Relaxed structures: Re3Sr on amorphous Al2O3

The learned potential PET-MAD made the oxide and the electrode by melting and quenching. DFT then relaxed the atoms toward forces of 0.1 eV/Å.

A periodic stack of oxide and electrode (Al58O87Re36Sr12), relaxed in r2SCAN:
193
Lattice="10.5 0 0 0 10.5 0 0 0 26.6578" pbc="T T T"
Al 2.939 6.587 0.034
O 9.13 4.897 0.129
O 6.38 4.028 0.188
Al 0.505 1.169 0.423
Al 5.913 2.36 0.444
O 3.67 4.839 0.399
O 6.357 6.497 0.437
O 4.162 2.004 0.519
Al 3.655 0.267 0.705
Al 2.975 3.29 0.773
O 1.206 6.549 0.796
O 1.836 10.483 0.752
Al 5.766 8.173 0.967
Al 1.151 8.507 0.977
Al 7.521 5.256 1.055
O 9.813 8.743 1.127
Al 10.277 5.704 1.285
O 4.05 7.477 1.322
O 5.098 10.003 1.422
O 10.407 1.78 1.973
O 6.406 1.86 2.073
O 8.816 6.48 2.074
O 6.818 8.432 2.441
Al 6.5 0.07 2.497
O 2.573 3.08 2.492
O 0.367 4.707 2.612
Al 8.688 8.565 2.582
O 8.322 10.4 2.65
O 7.452 4.506 2.733
O 1.711 8.407 2.692
Al 0.812 3.017 2.885
Al 3.251 7.407 2.926
O 2.854 5.754 3.319
Al 6.689 3.042 3.37
Al 9.48 1.106 3.496
Al 8.384 5.742 3.692
Al 3.396 4.123 3.765
O 5.855 10.217 4.086
O 8.041 2.172 4.199
O 5.104 3.535 4.212
Al 1.031 5.527 4.182
O 9.344 8.082 4.175
Al 6.144 8.291 4.168
O 4.389 7.9 4.263
Al 0.758 8.799 4.255
O 0.186 2.346 4.36
O 7.152 6.777 4.436
O 10.347 10.354 4.473
O 9.735 5.337 4.802
O 1.961 4.117 4.879
O 1.206 7.148 4.91
O 2.298 9.589 5.052
Al 8.21 7.633 5.668
Al 3.571 8.542 5.734
Al 1.143 2.773 5.822
O 6.92 8.877 5.837
Al 6.014 10.458 5.828
Al 2.896 0.566 5.901
O 3.49 2.221 5.971
Al 8.053 2.238 5.988
Al 5.054 3.067 6.052
O 6.297 1.7 6.219
Al 10.362 0.043 6.291
O 4.353 10.054 6.403
O 1.318 1.083 6.553
Al 9.604 5.045 6.635
O 8.939 0.955 6.741
O 8.105 3.831 6.706
Al 1.161 7.407 6.678
O 0.098 8.857 6.796
O 0.187 3.63 6.944
O 8.255 6.356 6.872
O 2.906 7.514 6.942
O 5.451 4.439 7.058
O 0.348 6.133 7.506
Al 7.08 5.017 7.746
Sr 3.994 6.134 8.703
Sr 0.991 4.217 9.107
Sr 7.957 2.072 9.227
Sr 10.294 7.883 9.434
Sr 3.443 0.798 9.558
Sr 6.329 8.445 10.226
Re 7.681 5.23 10.441
Re 2.932 8.368 11.085
Re 5.438 4.884 11.413
Re 10.062 3.446 11.61
Re 1.277 10.158 11.72
Re 9.434 0.876 11.757
Re 1.743 5.971 11.753
Re 5.093 2.233 12.15
Re 7.624 3.464 12.143
Re 1.717 2.213 12.188
Re 9.612 5.847 12.232
Re 8.95 8.952 12.218
Re 4.263 10.012 12.441
Re 7.028 0.556 12.489
Re 4.346 6.949 12.565
Re 3.275 4.174 12.669
Re 7.06 6.357 12.82
Re 0.682 7.99 12.819
Re 6.407 8.705 13.407
Re 9.523 2.341 13.941
Re 0.641 4.554 13.913
Re 5.562 4.206 14.052
Re 10.301 10.357 14.094
Re 2.33 10.401 14.158
Re 4.248 1.714 14.428
Re 7.016 2.133 14.406
Re 8.333 4.771 14.445
Re 8.977 7.626 14.435
Re 2.538 6.323 14.457
Re 1.644 2.251 14.584
Re 3.892 8.506 14.62
Re 7.957 10.213 14.861
Re 1.151 8.268 15.244
Re 3.397 4.159 15.278
Re 5.48 10.324 15.319
Re 10.297 6.107 15.717
Sr 6.22 6.83 16.119
Sr 10.129 3.174 17.03
Sr 2.834 0.016 17.267
Sr 5.822 2.759 17.384
Sr 9.308 8.99 17.593
Sr 2.652 6.51 17.692
O 3.399 8.608 18.884
O 1.584 0.244 19.448
O 6.503 7.76 19.437
O 0.195 2.838 19.474
O 9.449 10.449 19.738
O 1.853 5.464 19.82
Al 4.806 8.013 19.78
Al 0.183 1.169 20.041
O 6.047 3.416 19.966
O 4.488 6.156 20.05
Al 0.473 6.749 20.091
Al 2.539 9.495 20.281
O 9.357 7.618 20.37
Al 0.909 4.049 20.486
Al 5.778 5.027 20.6
Al 7.594 7.415 20.727
O 1.639 8 20.93
Al 3.225 5.226 21.015
Al 9.364 9.297 21.009
O 4.395 9.177 21.063
O 2.398 3.6 21.348
O 7.287 1.118 21.52
Al 6.099 2.444 21.467
O 0.037 5.328 21.458
O 7.03 5.932 21.549
O 7.755 8.874 21.764
O 2.426 0.062 21.861
O 10.26 1.649 21.883
O 4.733 4.447 21.988
O 4.609 1.628 22.185
O 10.336 9.645 22.398
O 7.363 3.35 22.497
O 3.061 6.169 22.533
Al 4.12 10.197 22.469
Al 8.613 2.002 22.617
Al 3.294 2.753 22.615
Al 2.248 7.694 22.574
Al 7.128 10.248 22.611
Al 1.009 0.576 22.831
Al 7.244 5.012 23.115
Al 10.485 5.712 23.166
O 1.899 1.976 23.546
O 0.728 7.294 23.453
O 3.269 8.811 23.485
O 5.667 10.047 23.553
O 8.243 0.548 23.744
Al 4.208 5.358 23.685
O 8.816 5.452 23.822
Al 10.423 8.815 23.949
O 3.361 3.83 24.117
O 5.939 5.191 24.3
O 1.106 10.091 24.446
O 9.006 2.785 24.538
O 0.589 4.573 24.459
Al 1.775 3.27 24.724
O 9.201 8.411 25.019
Al 2.645 9.398 25.007
Al 9.42 4.367 25.129
O 3.999 6.362 25.228
Al 8.314 1.386 25.288
Al 5.806 10.221 25.331
O 4.05 10.252 25.682
O 6.593 1.304 25.828
Al 5.322 5.369 26.088
O 2.197 8.222 26.182
O 9.429 0.516 26.343
O 1.541 2.672 26.428
O 6.869 9.15 26.356
Al 8.748 9.27 26.399

A periodic stack of oxide and electrode (Al58O87Re36Sr12), relaxed in r2SCAN:
193
Lattice="10.5 0 0 0 10.5 0 0 0 26.383" pbc="T T T"
O 9.979 7.174 0.031
O 3.745 5.168 0.114
O 5.539 10.201 0.1
O 6.622 4.006 0.287
Al 5.527 8.507 0.283
Al 4.938 3.901 0.482
O 0.237 1.427 0.55
O 7.28 8.02 0.599
Al 0.451 3.185 0.712
Al 5.298 1.097 1.019
Al 2.221 5.123 1.059
O 0.092 9.36 1.101
Al 7.678 3.267 1.423
O 4.246 8.131 1.362
O 9.459 3.73 1.526
O 6.999 1.566 1.579
O 1.992 3.467 1.755
Al 0.069 7.692 1.831
O 1.399 6.404 1.947
Al 0.365 0.328 2.044
O 4.707 3.912 2.317
Al 7.477 7.546 2.303
O 9.042 6.722 2.448
O 4.261 1.239 2.502
Al 7.673 0.376 2.743
O 6.018 6.655 2.734
Al 3.337 2.799 2.796
O 1.807 0.384 2.948
O 7.536 4.31 2.932
Al 9.219 4.976 2.862
O 9.404 0.651 2.986
Al 4.463 7.589 2.955
O 7.36 9.122 3.138
Al 5.891 4.941 3.246
Al 3.384 0.05 3.561
O 3.488 6.281 3.622
O 0.622 7.991 3.724
Al 1.669 6.513 3.767
O 0.151 4.954 3.971
O 4.181 8.982 4.087
O 7.31 1.076 4.3
O 2.744 3.22 4.443
Al 9.106 0.94 4.845
Al 1.015 3.5 4.822
O 5.617 5.044 4.947
O 10.253 2.278 5.024
Al 7.547 8.833 4.98
O 3.475 0.852 5.11
O 7.425 7.162 5.229
O 9.118 9.633 5.222
Al 3.765 5.741 5.448
Al 0.109 8.64 5.382
O 1.898 6.048 5.453
Al 7.082 5.603 5.94
Al 10.41 5.649 5.871
Al 4.648 8.846 5.93
O 6.265 9.696 5.905
Al 6.641 1.022 5.957
O 8.708 4.737 5.951
Al 3.781 2.555 6.069
O 4.346 7.167 6.32
O 1.109 9.761 6.283
O 0.619 4.113 6.449
O 10.248 7.274 6.4
Al 2.512 0.239 6.474
O 8.318 1.445 6.507
O 5.412 2.052 6.572
Al 9.51 3.064 6.647
O 3.796 4.35 6.68
O 3.697 9.639 7.189
O 2.636 1.814 7.273
O 6.49 5.414 7.591
Al 4.812 5.006 8.059
Sr 2.319 7.777 8.228
Sr 1.634 3.6 8.629
Sr 9.589 0.28 8.719
Sr 4.362 0.858 9.034
Sr 7.496 3.431 8.984
Sr 6.992 7.217 9.601
Re 4.546 4.901 10.576
Re 6.887 0.664 10.983
Re 2.266 5.794 11.254
Re 0.519 8.53 11.539
Re 3.005 9.153 11.475
Re 3.141 3.078 11.649
Re 0.967 0.902 11.73
Re 5.876 2.931 11.746
Re 0.504 3.62 11.665
Re 8.871 2.074 11.785
Re 8.901 9.925 11.915
Re 8.387 4.623 11.991
Re 4.501 7.007 12.006
Re 5.928 9.105 12.13
Re 4.064 0.811 12.276
Re 10.396 6.161 12.438
Re 8.188 7.467 12.513
Re 6.171 5.28 12.857
Re 2.265 7.482 13.43
Re 6.575 0.917 13.493
Re 2.296 4.741 13.549
Re 1.609 10.016 13.692
Re 9.747 0.921 13.85
Re 1.727 2.152 13.78
Re 4.517 3.233 14.019
Re 7.59 3.162 14.045
Re 10.208 3.688 13.983
Re 4.267 8.996 14.073
Re 10.223 8.435 14.163
Re 7.885 9.38 14.349
Re 8.466 5.87 14.513
Re 6.286 7.525 14.545
Re 3.729 0.882 14.735
Re 4.12 6.082 14.672
Re 0.453 6.143 14.894
Re 6.176 4.705 15.402
Sr 2.446 8.603 16.62
Sr 6.159 0.816 16.662
Sr 2.751 3.761 16.751
Sr 9.175 3.968 17.1
Sr 9.231 7.995 17.232
Sr 5.705 6.633 17.935
O 3.612 7.643 18.921
O 0.952 7.856 18.969
O 1.95 4.975 19.142
O 5.232 10.19 19.092
O 8.578 2.911 19.259
Al 2.201 6.671 19.483
O 0.635 2.289 19.796
O 5.79 2.555 19.828
Al 3.981 9.168 19.76
O 2.393 10.109 19.807
Al 7.207 3.71 19.879
O 8.305 8.162 19.931
O 7.096 5.564 20.024
Al 8.772 6.417 19.955
Al 0.854 9.195 20.045
O 10.087 10.425 19.977
Al 6.035 0.794 20.164
Al 9.437 1.716 20.231
O 3.015 2.553 20.192
O 7.757 0.631 20.336
Al 1.571 3.736 20.282
Al 1.915 1.186 20.437
O 4.574 5.02 20.739
Al 8.61 9.644 20.743
Al 4.467 3.294 20.759
O 2.202 6.706 21.353
O 4.306 8.633 21.409
Al 6.099 5.397 21.507
O 5.272 0.613 21.74
O 9.441 6.316 21.702
O 0.584 8.713 21.737
O 7.027 3.819 21.766
O 9.556 2.332 21.968
O 1.356 0.819 22.083
O 1.531 3.749 22.103
Al 0.584 6.981 22.109
Al 3.72 7.117 22.332
O 8.903 9.909 22.503
O 4.418 3.12 22.581
O 5.623 6.666 22.607
Al 8.189 3 22.89
Al 4.666 9.735 22.851
Al 0.185 10.092 22.919
Al 0.697 2.257 23.02
Al 5.42 1.751 23.109
Al 2.936 3.943 23.244
Al 9.06 5.877 23.424
O 6.352 9.288 23.55
O 7.173 1.604 23.557
O 3.374 5.656 23.628
O 3.474 8.504 23.651
O 0.278 6.354 23.768
Al 7.811 10.383 23.839
O 8.801 4.258 23.883
Al 6.393 7.544 23.909
O 4.325 0.681 23.99
O 10.417 1.064 24.133
O 2.224 2.659 24.284
O 8.07 7.146 24.317
O 0.616 9.15 24.394
Al 2.277 8.919 24.914
Al 3.204 1.403 25.159
Al 3.766 6.404 25.213
O 5.279 7.332 25.288
O 8.729 9.841 25.304
Al 0.68 6.344 25.464
Al 0.128 0.049 25.637
O 2.236 7.245 25.625
O 2.241 0.021 25.68
Al 8.625 8.121 25.792
O 0.965 4.731 26.199
O 4.328 2.265 26.366

A periodic stack of oxide and electrode (Al58O87Re36Sr12), relaxed in r2SCAN:
193
Lattice="10.5 0 0 0 10.5 0 0 0 26.1813" pbc="T T T"
O 7.962 9.735 0.11
Al 3.784 1.303 0.223
O 4.634 2.879 0.204
O 5.722 7.575 0.496
Al 9.439 5.416 0.585
O 4.99 10.406 0.613
Al 2.325 5.669 0.706
O 1.254 9.592 0.745
Al 9.831 9.662 0.707
Al 6.239 3.259 0.827
O 8.856 3.683 0.796
Al 4.226 8.661 0.81
Al 6.707 0.061 1.034
O 7.158 1.772 0.99
O 9.936 0.888 1.1
O 0.601 5.318 1.206
O 8.268 6.469 1.184
O 2.969 7.18 1.338
Al 1.325 0.782 1.427
Al 6.644 6.485 1.672
O 5.842 4.828 1.762
Al 8.94 2.182 1.874
O 3.053 1.386 2.033
O 2.783 4.569 2.103
O 9.62 8.721 2.17
O 0.256 2.683 2.636
Al 1.089 4.241 2.615
O 4.097 8.985 2.609
O 6.866 9.739 2.668
Al 4.378 4.859 2.807
Al 3.167 7.557 3.071
Al 8.139 8.531 3.137
O 0.98 0.101 3.191
O 6.965 7.168 3.327
O 8.037 2.012 3.363
Al 0.306 9.001 3.511
Al 3.683 1.969 3.58
O 4.4 6.396 3.644
Al 5.325 9.686 3.677
O 1.6 7.785 3.883
O 5.116 0.947 3.961
Al 0.738 1.62 4.021
O 4.53 3.563 3.961
O 0.979 4.762 4.275
Al 6.797 1.573 4.474
O 9.291 8.738 4.513
O 2.243 2.404 4.565
Al 5.97 7.026 4.861
O 5.268 8.632 5.056
O 10.22 1.264 5.344
O 8.718 4.225 5.306
O 7.286 0.247 5.517
Al 10.196 4.963 5.488
O 6.419 2.831 5.718
Al 5.081 3.959 5.685
Al 2.204 4.18 5.658
Al 1.468 7.317 5.7
O 5.712 5.603 5.969
O 10.267 6.664 5.968
O 2.44 5.936 6.081
O 7.454 7.38 6.132
Al 8.836 0.47 6.203
Al 9.107 8.032 6.157
O 1.426 8.891 6.329
Al 7.877 3.395 6.565
O 3.627 3.652 6.588
O 0.673 3.809 6.656
Al 0.093 2.136 6.882
O 9.419 9.549 7.053
O 8.836 2.028 7.19
Al 6.899 6.209 7.439
Sr 5.905 9.479 7.461
O 1.043 0.967 7.674
O 7.766 4.659 7.767
Al 0.759 9.668 7.774
Sr 3.585 5.95 8.341
Sr 3.021 2.058 8.537
Sr 9.992 4.91 9.101
Re 6.559 4.262 9.578
Re 6.522 1.67 9.78
Re 6.601 6.966 9.87
Re 0.611 7.93 9.906
Re 2.508 9.389 9.996
Re 8.735 8.302 10.252
Re 6.699 9.713 10.694
Re 4.38 0.277 10.802
Re 8.734 1.031 10.851
Re 4.522 8.027 11.01
Re 4.803 2.799 11.186
Re 2.338 6.717 11.236
Re 0.435 10.423 11.323
Re 5.038 5.384 11.421
Re 7.767 3.477 11.5
Re 0.158 2.843 11.592
Re 2.583 4.17 11.625
Re 8.363 5.988 11.556
Re 2.42 1.517 12.039
Re 0.43 5.441 12.438
Re 0.156 7.963 12.501
Re 8.542 9.428 12.546
Re 6.518 1.207 12.617
Re 2.57 9.404 12.598
Re 6.5 7.628 12.726
Re 5.025 9.709 13.175
Re 9.252 1.458 13.267
Re 6.505 5.026 13.437
Re 4.408 3.268 13.585
Re 9.167 4.134 13.725
Re 1.484 3.268 13.792
Re 8.659 6.831 13.779
Re 0.459 10.182 13.986
Sr 3.651 6.66 14.148
Re 2.705 0.808 14.429
Re 7.164 2.723 14.494
Re 5.072 1.18 14.913
Sr 7.545 9.611 15.456
Sr 0.45 6.159 15.675
Sr 10.236 2.019 16.297
Sr 7.323 5.458 16.507
Sr 3.532 3.495 16.573
Sr 2.74 9.802 17.37
O 9.475 5.651 17.795
Sr 6.324 1.457 18.355
O 0.026 2.664 18.757
O 0.742 8.193 18.797
Al 9.995 4.326 18.89
Al 10.056 6.924 18.912
O 4.262 3.521 19.06
O 2.803 0.909 19.485
O 8.636 0.547 19.6
O 8.661 7.789 19.638
O 0.474 5.536 19.734
O 6.575 5.769 19.729
Al 9.457 2.032 20.029
Al 3.111 2.528 20.028
O 8.614 3.699 19.953
Al 5.017 4.844 19.975
O 3.075 8.853 20.314
Al 8.908 9.474 20.332
Al 1.346 8.535 20.39
Al 4.086 10.427 20.372
O 3.699 5.935 20.476
Al 7.217 7.291 20.731
Al 1.958 5.446 20.752
O 2.052 3.687 20.92
Al 7.477 4.663 20.87
O 5.972 3.833 21.234
O 0.038 9.486 21.197
Al 3.84 7.553 21.328
O 5.594 7.777 21.298
O 1.549 7.086 21.437
O 7.653 9.036 21.496
O 3.869 2.202 21.602
O 9.675 2.004 21.81
O 7.918 6.023 21.916
Al 6.049 9.316 22.184
O 4.467 10.117 22.153
Al 5.425 2.531 22.372
Al 2.882 3.462 22.621
O 6.764 1.473 22.704
O 10.334 4.979 22.799
O 2.492 5.265 22.888
Al 8.442 1.342 23.022
Al 10.411 3.218 22.972
Al 10.412 9.305 22.984
Al 0.967 6.387 23.068
O 10.061 7.548 23.076
O 3.536 7.828 23.055
O 1.517 2.527 23.407
Al 8.858 6.252 23.457
O 8.948 10.204 23.539
O 4.444 3.447 23.575
Al 4.021 9.508 23.868
O 1.335 9.941 23.891
O 5.802 8.995 23.993
O 9.107 2.613 24.123
Al 3.321 6.397 24.171
Al 1.982 1.085 24.382
O 5.113 6.049 24.376
O 7.748 7.413 24.368
O 3.693 0.689 24.534
O 1.608 6.971 24.687
Al 8.442 8.976 24.795
Al 6.057 7.427 24.862
O 9.128 5.271 24.995
Al 4.81 4.289 25.067
Al 8.339 3.704 25.248
O 6.625 3.981 25.405
Al 1.481 8.684 25.383
O 3.365 8.716 25.423
O 10.084 8.695 25.396
O 3.231 5.102 25.53
O 1.934 1.536 26.07
